Relaxed surfaces of Hf7Se (Fm-3m)

Miller indices refer to the conventional cell with roughly a = 8.8 Å. A slab's termination, or an adsorbate's site, needn't be the most stable one. Unless it was free, the lattice is the bulk crystal's, which may come from another functional.

A (100) slab (21 Hf and 3 Se atoms), relaxed in r2SCAN with the first 8 atoms held:
24
Lattice="6.2123 0 0 0 6.2123 0 0 0 25.9819" pbc="T T F"
Hf 1.553 1.553 11.893
Hf 4.659 1.553 11.893
Hf 1.553 4.659 11.893
Hf 4.659 4.659 11.893
Se 0 0 14.089
Hf 3.106 0 14.089
Hf 0 3.106 14.089
Hf 3.106 3.106 14.089
Hf 1.59 1.59 7.665
Hf 4.623 1.59 7.665
Hf 1.59 4.623 7.665
Hf 4.623 4.623 7.665
Hf 0 0 9.558
Hf 3.106 0 9.707
Hf 0 3.106 9.707
Se 3.106 3.106 9.714
Hf 1.53 1.53 16.329
Hf 4.682 1.53 16.329
Hf 1.53 4.682 16.329
Hf 4.682 4.682 16.329
Se 3.106 3.106 18.205
Hf 0 0 18.426
Hf 3.106 0 18.431
Hf 0 3.106 18.431

A (111) slab (21 Hf and 3 Se atoms), relaxed in r2SCAN with the first 8 atoms held:
24
Lattice="6.2123 0 0 -3.1062 5.38 0 0 0 27.6808" pbc="T T F"
Hf 1.553 0.897 12.572
Hf 4.659 0.897 12.572
Hf 0 3.587 12.572
Hf 3.106 3.587 12.572
Se 0 0 15.109
Hf 3.106 0 15.109
Hf -1.553 2.69 15.109
Hf 1.553 2.69 15.109
Hf 0 0 7.339
Hf 3.106 0.067 7.612
Hf 1.611 2.657 7.612
Hf 4.602 2.657 7.612
Hf 0 1.778 9.997
Hf -1.566 4.491 9.997
Hf 1.566 4.491 9.997
Se 3.106 1.793 10.085
Hf 0 1.796 17.643
Hf -1.55 4.482 17.643
Hf 1.55 4.482 17.643
Hf 3.106 1.793 17.75
Hf 1.546 0.893 20.051
Hf 4.666 0.893 20.051
Se 0 3.587 20.104
Hf 3.106 3.594 20.051

A (210) slab (42 Hf and 6 Se atoms), relaxed in r2SCAN with the first 16 atoms held:
48
Lattice="8.7855 0 0 -4.3928 9.8225 0 0 0 25.8048" pbc="T T F"
Hf 2.196 2.947 11.429
Hf 6.589 2.947 11.429
Hf 0 7.858 11.429
Se 4.393 7.858 11.429
Hf 2.196 0 12.411
Hf 6.589 0 12.411
Hf 0 4.911 12.411
Hf 4.393 4.911 12.411
Hf 0 1.965 13.394
Se 4.393 1.965 13.394
Hf -2.196 6.876 13.394
Hf 2.196 6.876 13.394
Hf 2.196 3.929 14.376
Hf 6.589 3.929 14.376
Hf 0 8.84 14.376
Hf 4.393 8.84 14.376
Hf 0 0.474 7.514
Hf -1.702 4.077 7.961
Hf 1.702 4.077 7.961
Se 0 9.147 8.232
Hf 4.393 6.461 8.313
Hf 2.64 1.411 8.4
Hf 6.146 1.411 8.4
Hf 0 6.499 8.575
Hf 4.393 3.747 9.321
Hf -2.575 8.644 9.346
Hf 2.575 8.644 9.346
Se 0 4.155 9.959
Hf 0 1.423 10.115
Hf -2.315 5.862 10.432
Hf 2.315 5.862 10.432
Hf 4.393 0.985 10.704
Se 0 5.64 15.06
Hf 2.203 0.963 15.319
Hf 6.583 0.963 15.319
Hf 4.393 5.961 15.638
Hf 4.393 2.934 16.095
Hf 0 2.957 16.163
Hf -2.619 8.171 16.814
Hf 2.619 8.171 16.814
Hf -1.935 5.036 17.168
Hf 1.935 5.036 17.168
Hf 4.393 0.229 17.337
Se 0 0.433 17.317
Hf 0 7.234 17.262
Hf 2.257 2.226 18.069
Hf 6.529 2.226 18.069
Hf 4.393 4.606 18.482

A (511) slab (49 Hf and 7 Se atoms), relaxed in r2SCAN with the first 20 atoms held:
56
Lattice="6.2123 0 0 -3.1062 16.1401 0 0 0 26.8355" pbc="T T F"
Hf 1.553 0.897 11.727
Hf 4.659 0.897 11.727
Hf 0 8.967 11.727
Se 3.106 8.967 11.727
Hf 1.553 3.886 12.572
Hf 4.659 3.886 12.572
Hf 0 11.956 12.572
Hf 3.106 11.956 12.572
Hf 1.553 6.874 13.418
Hf 4.659 6.874 13.418
Hf 0 14.945 13.418
Se 3.106 14.945 13.418
Hf 0 1.793 14.263
Hf 3.106 1.793 14.263
Hf -1.553 9.863 14.263
Hf 1.553 9.863 14.263
Se 0 4.782 15.109
Hf 3.106 4.782 15.109
Hf -1.553 12.852 15.109
Hf 1.553 12.852 15.109
Hf 1.613 2.05 7.801
Hf 4.599 2.05 7.801
Hf 1.604 4.969 8.544
Hf 4.608 4.969 8.544
Hf 3.106 13.326 8.538
Se 0 13.068 8.719
Hf 0 15.924 9.099
Hf 0 0.043 9.171
Hf 1.593 8.055 9.357
Hf 4.619 8.055 9.357
Hf 0 3.023 10.113
Se 3.106 2.952 10.114
Hf -1.569 11.076 10.123
Hf 1.569 11.076 10.123
Hf 0 6.028 10.768
Hf 3.106 5.987 10.918
Hf -1.579 14.075 10.947
Hf 1.579 14.075 10.947
Hf 0 7.69 15.932
Hf 3.106 7.788 16.09
Hf -1.591 15.777 16.054
Hf 1.591 15.777 16.054
Se 0 10.652 16.537
Hf 1.513 2.735 16.761
Hf 4.699 2.735 16.761
Hf 3.106 10.829 16.75
Hf 0 13.252 17.579
Hf 3.106 13.73 17.611
Hf 1.526 5.653 17.653
Hf 4.687 5.653 17.653
Se 3.106 0.731 18.166
Hf -1.478 8.784 18.266
Hf 1.478 8.784 18.266
Hf 0 0.812 18.472
Hf 3.106 3.243 19.211
Hf 0 3.696 19.304

A (310) slab (56 Hf and 8 Se atoms), relaxed in r2SCAN with the first 20 atoms held:
64
Lattice="8.7855 0 0 0 13.8912 0 0 0 26.1129" pbc="T T F"
Hf 2.196 6.251 11.667
Hf 6.589 6.251 11.667
Hf 2.196 13.197 11.667
Hf 6.589 13.197 11.667
Hf 0 1.389 12.362
Hf 4.393 1.389 12.362
Hf 0 8.335 12.362
Se 4.393 8.335 12.362
Hf 2.196 3.473 13.056
Hf 6.589 3.473 13.056
Hf 2.196 10.418 13.056
Hf 6.589 10.418 13.056
Hf 0 5.556 13.751
Hf 4.393 5.556 13.751
Se 0 12.502 13.751
Hf 4.393 12.502 13.751
Hf 2.196 0.695 14.446
Hf 6.589 0.695 14.446
Hf 2.196 7.64 14.446
Hf 6.589 7.64 14.446
Hf 2.512 0.466 7.897
Hf 6.274 0.466 7.897
Hf 4.393 9.871 8.23
Hf 0 2.69 8.408
Hf 4.393 2.619 8.46
Se 0 9.555 8.612
Hf 1.906 11.565 8.902
Hf 6.88 11.565 8.902
Hf 2.11 4.808 9.061
Hf 6.675 4.808 9.061
Hf 0 13.879 9.474
Hf 0 6.906 9.73
Hf 4.393 6.973 9.679
Se 4.393 0.136 9.917
Hf 2.305 8.983 10.251
Hf 6.481 8.983 10.251
Hf 2.144 2.124 10.377
Hf 6.642 2.124 10.377
Hf 4.393 4.201 10.877
Hf 4.393 11.105 10.873
Se 0 4.181 11.051
Hf 0 11.117 11.072
Se 4.393 2.464 14.893
Hf 4.393 9.721 15.11
Hf 0 9.799 15.213
Hf 0 2.885 15.35
Hf 2.103 11.803 15.853
Hf 6.682 11.803 15.853
Hf 1.765 5.165 16.34
Hf 7.02 5.165 16.34
Se 0 7.242 16.28
Hf 4.393 13.727 16.385
Hf 4.393 6.934 16.467
Hf 0 0.24 16.826
Hf 2.43 2.065 17.014
Hf 6.356 2.065 17.014
Hf 4.393 4.218 16.98
Hf 2.273 9.088 17.149
Hf 6.512 9.088 17.149
Se 4.393 11.158 17.666
Hf 0 11.279 17.876
Hf 0 2.978 18.251
Hf 2.317 13.139 18.433
Hf 6.469 13.139 18.433

A (511) slab (49 Hf and 7 Se atoms), relaxed in r2SCAN with the first 24 atoms held:
56
Lattice="6.2123 0 0 -3.1062 16.1401 0 0 0 25.9901" pbc="T T F"
Hf 1.553 3.886 10.882
Hf 4.659 3.886 10.882
Hf 0 11.956 10.882
Hf 3.106 11.956 10.882
Hf 1.553 6.874 11.727
Hf 4.659 6.874 11.727
Hf 0 14.945 11.727
Se 3.106 14.945 11.727
Hf 0 1.793 12.572
Hf 3.106 1.793 12.572
Hf -1.553 9.863 12.572
Hf 1.553 9.863 12.572
Se 0 4.782 13.418
Hf 3.106 4.782 13.418
Hf -1.553 12.852 13.418
Hf 1.553 12.852 13.418
Hf 0 7.771 14.263
Hf 3.106 7.771 14.263
Hf -1.553 15.841 14.263
Hf 1.553 15.841 14.263
Hf 1.553 2.69 15.109
Hf 4.659 2.69 15.109
Se 0 10.76 15.109
Hf 3.106 10.76 15.109
Hf 3.106 0.345 7.64
Hf 3.106 16.075 7.554
Hf 1.608 8.083 7.797
Hf 4.604 8.083 7.797
Hf 0 2.88 8.409
Hf -1.579 10.986 8.549
Hf 1.579 10.986 8.549
Se 3.106 2.927 8.662
Hf 3.106 5.89 9.136
Hf 0 6.044 9.147
Hf -1.578 14.092 9.206
Hf 1.578 14.092 9.206
Hf 1.524 0.882 10.059
Hf 4.688 0.882 10.059
Se 3.106 8.937 10.129
Hf 0 8.987 10.125
Hf 1.527 5.613 15.898
Hf 4.685 5.613 15.898
Hf 0 13.695 15.865
Hf 3.106 13.735 16.075
Se 3.106 0.555 16.592
Hf 0 0.615 16.703
Hf -1.54 8.641 16.716
Hf 1.54 8.641 16.716
Hf -1.511 11.696 17.474
Hf 1.511 11.696 17.474
Hf 0 3.619 17.56
Hf 3.106 3.783 17.644
Se 3.106 6.624 18.128
Hf -1.458 14.796 18.224
Hf 1.458 14.796 18.224
Hf 0 6.396 18.299

A (211) slab (42 Hf and 6 Se atoms), relaxed in r2SCAN with the first 16 atoms held:
48
Lattice="6.2123 0 0 0 15.217 0 0 0 24.8634" pbc="T T F"
Hf 1.553 0 11.087
Hf 4.659 0 11.087
Hf 1.553 7.609 11.087
Hf 4.659 7.609 11.087
Hf 0 5.072 11.983
Hf 3.106 5.072 11.983
Se 0 12.681 11.983
Hf 3.106 12.681 11.983
Hf 1.553 2.536 12.88
Hf 4.659 2.536 12.88
Hf 1.553 10.145 12.88
Hf 4.659 10.145 12.88
Hf 0 0 13.777
Hf 3.106 0 13.777
Hf 0 7.609 13.777
Se 3.106 7.609 13.777
Hf 1.518 10.052 7.699
Hf 4.694 10.052 7.699
Hf 1.572 2.496 7.762
Hf 4.641 2.496 7.762
Hf 0 0.084 8.286
Hf 3.106 0.078 8.469
Se 0 7.589 8.52
Hf 3.106 7.665 8.506
Hf 1.556 5.025 9.397
Hf 4.657 5.025 9.397
Hf 1.517 12.642 9.386
Hf 4.695 12.642 9.386
Hf 3.106 10.164 10.117
Hf 0 10.112 10.226
Hf 0 2.518 10.27
Se 3.106 2.554 10.271
Hf 1.536 12.667 14.599
Hf 4.676 12.667 14.599
Hf 1.576 5.092 14.691
Hf 4.637 5.092 14.691
Se 0 2.319 15.375
Hf 0 10.103 15.547
Hf 3.106 2.577 15.656
Hf 3.106 10.184 15.705
Hf 1.558 15.097 16.345
Hf 4.654 15.097 16.345
Hf 1.612 7.537 16.384
Hf 4.601 7.537 16.384
Hf 0 4.394 17.046
Hf 0 12.54 17.118
Se 3.106 12.771 17.067
Hf 3.106 5.094 17.341

A (311) slab (28 Hf and 4 Se atoms), relaxed in r2SCAN with the first 12 atoms held:
32
Lattice="6.2123 0 0 -3.1062 10.302 0 0 0 25.5958" pbc="T T F"
Hf 1.553 0.468 11.473
Hf 4.659 0.468 11.473
Hf 0 5.619 11.473
Hf 3.106 5.619 11.473
Hf 1.553 3.278 12.798
Hf 4.659 3.278 12.798
Hf 0 8.429 12.798
Se 3.106 8.429 12.798
Hf 0 0.937 14.122
Hf 3.106 0.937 14.122
Hf -1.553 6.088 14.122
Hf 1.553 6.088 14.122
Hf 1.582 2.323 7.8
Hf 4.63 2.323 7.8
Hf 0 0.03 8.699
Hf 3.106 0.044 8.872
Hf 1.571 5.034 9.009
Hf 4.641 5.034 9.009
Hf -1.58 7.94 10.238
Hf 1.58 7.94 10.238
Hf 0 2.787 10.257
Se 3.106 2.79 10.263
Se 0 3.722 15.252
Hf 3.106 3.704 15.372
Hf -1.571 8.842 15.362
Hf 1.571 8.842 15.362
Hf 1.548 1.276 16.641
Hf 4.664 1.276 16.641
Hf 3.106 6.578 16.682
Hf 0 6.706 16.8
Hf 3.106 9.196 17.844
Se 0 9.405 17.758

A (311) slab (28 Hf and 4 Se atoms), relaxed in r2SCAN with the first 16 atoms held:
32
Lattice="6.2123 0 0 -3.1062 10.302 0 0 0 24.2713" pbc="T T F"
Hf 1.553 3.278 10.149
Hf 4.659 3.278 10.149
Hf 0 8.429 10.149
Se 3.106 8.429 10.149
Hf 0 0.937 11.473
Hf 3.106 0.937 11.473
Hf -1.553 6.088 11.473
Hf 1.553 6.088 11.473
Se 0 3.746 12.798
Hf 3.106 3.746 12.798
Hf -1.553 8.897 12.798
Hf 1.553 8.897 12.798
Hf 1.553 1.405 14.122
Hf 4.659 1.405 14.122
Hf 0 6.556 14.122
Hf 3.106 6.556 14.122
Hf 0 2.952 7.68
Hf -1.622 7.886 7.743
Hf 1.622 7.886 7.743
Se 3.106 2.643 7.793
Hf 3.106 5.453 8.704
Hf 0 5.68 8.8
Hf 1.53 0.446 8.887
Hf 4.683 0.446 8.887
Se 0 9.302 15.203
Hf 1.528 4.171 15.434
Hf 4.684 4.171 15.434
Hf 3.106 9.464 15.456
Hf 3.106 1.402 16.599
Hf -1.539 7.109 16.552
Hf 1.539 7.109 16.552
Hf 0 1.947 16.761

A (331) slab (42 Hf and 6 Se atoms), relaxed in r2SCAN with the first 16 atoms held:
48
Lattice="6.2123 0 0 3.1062 13.5394 0 0 0 26.0855" pbc="T T F"
Hf 3.106 5.701 11.531
Se 6.212 5.701 11.531
Hf 4.659 12.471 11.531
Hf 7.765 12.471 11.531
Hf 3.106 1.425 12.539
Hf 6.212 1.425 12.539
Hf 4.659 8.195 12.539
Hf 7.765 8.195 12.539
Hf 1.553 3.919 13.547
Hf 4.659 3.919 13.547
Se 3.106 10.689 13.547
Hf 6.212 10.689 13.547
Hf 3.106 6.413 14.554
Hf 6.212 6.413 14.554
Hf 4.659 13.183 14.554
Hf 7.765 13.183 14.554
Hf 1.57 2.498 7.686
Hf 4.642 2.498 7.686
Hf 6.212 9.223 7.663
Se 3.106 9.334 7.848
Hf 3.106 4.902 8.359
Hf 6.212 5.024 8.601
Hf 4.67 11.676 8.616
Hf 7.755 11.676 8.616
Hf 6.212 0.727 9.646
Hf 4.669 7.538 9.571
Hf 7.756 7.538 9.571
Se 3.106 0.75 9.653
Hf 1.557 3.239 10.534
Hf 4.656 3.239 10.534
Hf 6.212 9.999 10.508
Hf 3.106 10.023 10.648
Se 3.106 2.094 15.487
Hf 4.65 8.855 15.548
Hf 7.775 8.855 15.548
Hf 6.212 2.106 15.586
Hf 3.106 11.365 16.449
Hf 1.551 4.551 16.567
Hf 4.662 4.551 16.567
Hf 6.212 11.382 16.713
Se 6.212 7.115 17.401
Hf 3.106 7.117 17.475
Hf 1.577 0.407 17.55
Hf 4.636 0.407 17.55
Hf 3.106 2.825 18.336
Hf 4.614 9.678 18.392
Hf 7.811 9.678 18.392
Hf 6.212 2.776 18.537

A (221) slab (49 Hf and 7 Se atoms), relaxed in r2SCAN with the first 20 atoms held:
56
Lattice="6.2123 0 0 0 18.637 0 0 0 25.2498" pbc="T T F"
Se 0 6.212 11.161
Hf 3.106 6.212 11.161
Hf 0 15.531 11.161
Hf 3.106 15.531 11.161
Hf 1.553 8.801 11.893
Hf 4.659 8.801 11.893
Hf 1.553 18.119 11.893
Hf 4.659 18.119 11.893
Hf 0 2.071 12.625
Hf 3.106 2.071 12.625
Hf 0 11.389 12.625
Se 3.106 11.389 12.625
Hf 1.553 4.659 13.357
Hf 4.659 4.659 13.357
Hf 1.553 13.978 13.357
Hf 4.659 13.978 13.357
Hf 0 7.248 14.089
Hf 3.106 7.248 14.089
Se 0 16.566 14.089
Hf 3.106 16.566 14.089
Hf 1.614 2.538 7.697
Hf 4.599 2.538 7.697
Hf 3.106 5.063 8.06
Hf 0 5.099 8.366
Hf 3.106 14.454 8.412
Se 0 14.553 8.498
Hf 1.494 7.715 9.062
Hf 4.718 7.715 9.062
Hf 1.575 17.018 9.066
Hf 4.637 17.018 9.066
Hf 0 10.304 9.55
Hf 0 1.053 9.828
Se 3.106 1.079 9.839
Hf 3.106 10.408 9.818
Hf 1.564 3.62 10.462
Hf 4.649 3.62 10.462
Hf 1.57 12.963 10.49
Hf 4.642 12.963 10.49
Hf 1.558 0.471 14.833
Hf 4.654 0.471 14.833
Hf 1.556 9.828 14.802
Hf 4.657 9.828 14.802
Hf 0 3.124 15.444
Se 3.106 3.172 15.412
Hf 3.106 12.396 15.469
Hf 0 12.452 15.702
Hf 1.556 5.74 16.141
Hf 4.656 5.74 16.141
Hf 1.531 15.088 16.256
Hf 4.681 15.088 16.256
Hf 3.106 8.325 16.85
Hf 0 17.574 16.792
Se 0 8.281 16.891
Hf 3.106 17.532 16.969
Hf 1.583 10.923 17.556
Hf 4.629 10.923 17.556
